Relaxed surfaces of TiW3B4 (Pmm2)

Miller indices refer to the conventional cell with roughly a = 3.1 Å, b = 3.2 Å, c = 8.4 Å. A slab's termination, or an adsorbate's site, needn't be the most stable one. Unless it was free, the lattice is the bulk crystal's, which may come from another functional.

A (001) slab (8 B, 2 Ti and 6 W atoms), relaxed in r2SCAN with the first 8 atoms held:
16
Lattice="3.082 0 0 0 3.1799 0 0 0 30.4839" pbc="T T F"
B 0 0 6.316
W 1.541 1.59 6.786
Ti 0 0 8.586
B 1.541 1.59 9.202
B 0 1.59 10.266
W 1.541 0 10.995
W 0 1.59 12.746
B 1.541 0 13.466
B 0 0 14.516
W 1.541 1.59 15.201
Ti 0 0 16.961
B 1.541 1.59 17.651
B 0 1.59 18.693
W 1.541 0 19.372
W 0 1.59 21.182
B 1.541 0 21.646

A (001) slab with O added as an adsorbate (32 B, 1 O, 8 Ti and 24 W atoms), relaxed in r2SCAN with the first 32 atoms held:
65
Lattice="0 6.3598 0 -6.1639 -3.1799 0 0 0 30.4839" pbc="T T F"
B -4.623 0 6.333
B -1.541 0 6.333
B -4.623 3.18 6.333
B -1.541 3.18 6.333
W -3.082 -1.59 6.797
W -3.082 1.59 6.797
W 0 1.59 6.797
W 0 4.77 6.797
W -4.623 0 8.608
W -1.541 0 8.608
W -4.623 3.18 8.608
W -1.541 3.18 8.608
B -3.082 -1.59 9.287
B -3.082 1.59 9.287
B 0 1.59 9.287
B 0 4.77 9.287
B -4.623 -1.59 10.331
B -4.623 1.59 10.331
B -1.541 1.59 10.331
B -1.541 4.77 10.331
Ti -3.082 0 11.018
Ti 0 0 11.018
Ti -3.082 3.18 11.018
Ti 0 3.18 11.018
W -4.623 -1.59 12.782
W -4.623 1.59 12.782
W -1.541 1.59 12.782
W -1.541 4.77 12.782
B -3.082 0 13.466
B 0 0 13.466
B -3.082 3.18 13.466
B 0 3.18 13.466
B -4.622 -0.001 14.508
B -1.542 -0.001 14.508
B -4.624 3.181 14.507
B -1.54 3.181 14.507
W -3.082 -1.59 15.24
W -6.162 1.59 15.24
W -3.082 1.589 15.238
W -0.002 1.59 15.24
W -4.624 0.003 16.981
W -1.54 0.003 16.981
W -4.619 3.175 16.983
W -1.545 3.175 16.983
B -6.16 -1.594 17.702
B -3.082 -1.575 17.72
B -3.082 1.576 17.712
B -0.004 4.766 17.702
B -4.626 -1.585 18.765
B -4.62 1.586 18.761
B -1.544 1.586 18.761
B -1.538 4.775 18.765
Ti -3.082 -0.001 19.44
Ti -3.082 3.195 19.369
Ti 0 3.165 19.376
Ti 0 6.345 19.376
W -4.636 -1.591 21.221
W -4.661 1.631 21.165
W -1.503 1.631 21.165
W -1.528 4.769 21.221
B -3.082 3.109 21.593
B -6.159 0.043 21.664
B -0.005 0.043 21.664
B -3.082 0.129 21.849
O -3.082 -0.969 22.661

A (001) slab with O added as an adsorbate (32 B, 1 O, 8 Ti and 24 W atoms), relaxed in r2SCAN with the first 32 atoms held:
65
Lattice="0 6.3598 0 -6.1639 -3.1799 0 0 0 30.4839" pbc="T T F"
B -3.082 0 6.316
B 0 0 6.316
B -3.082 3.18 6.316
B 0 3.18 6.316
W -4.623 -1.59 6.786
W -4.623 1.59 6.786
W -1.541 1.59 6.786
W -1.541 4.77 6.786
Ti -3.082 0 8.586
Ti 0 0 8.586
Ti -3.082 3.18 8.586
Ti 0 3.18 8.586
B -4.623 -1.59 9.202
B -4.623 1.59 9.202
B -1.541 1.59 9.202
B -1.541 4.77 9.202
B -3.082 -1.59 10.266
B -3.082 1.59 10.266
B 0 1.59 10.266
B 0 4.77 10.266
W -4.623 0 10.995
W -1.541 0 10.995
W -4.623 3.18 10.995
W -1.541 3.18 10.995
W -3.082 -1.59 12.746
W -3.082 1.59 12.746
W 0 1.59 12.746
W 0 4.77 12.746
B -4.623 0 13.466
B -1.541 0 13.466
B -4.623 3.18 13.466
B -1.541 3.18 13.466
B -3.082 -0.002 14.513
B 0 0.001 14.514
B -3.082 3.181 14.514
B 0 3.178 14.513
W -4.623 -1.59 15.201
W -4.623 1.587 15.197
W -1.543 1.59 15.199
W -1.539 4.77 15.199
Ti -3.083 0 16.953
Ti -6.161 3.18 16.958
Ti -3.085 3.18 16.958
Ti 0.001 3.18 16.953
B -4.623 -1.604 17.646
B -4.623 1.597 17.65
B -1.542 1.593 17.638
B -1.54 4.772 17.638
B -6.157 1.596 18.686
B -3.089 1.596 18.686
B -0.009 1.587 18.693
B -3.073 4.767 18.693
W -4.623 -0.015 19.336
W -1.54 0 19.352
W -4.623 3.206 19.414
W -1.542 3.18 19.352
W -3.054 1.538 21.141
W -0.028 4.718 21.141
W -6.159 -1.592 21.181
W -3.087 -1.592 21.181
B -4.623 0.027 21.564
B -1.534 -0.047 21.647
B -1.548 3.133 21.647
B -4.623 3.058 21.87
O -4.623 -2.276 22.746
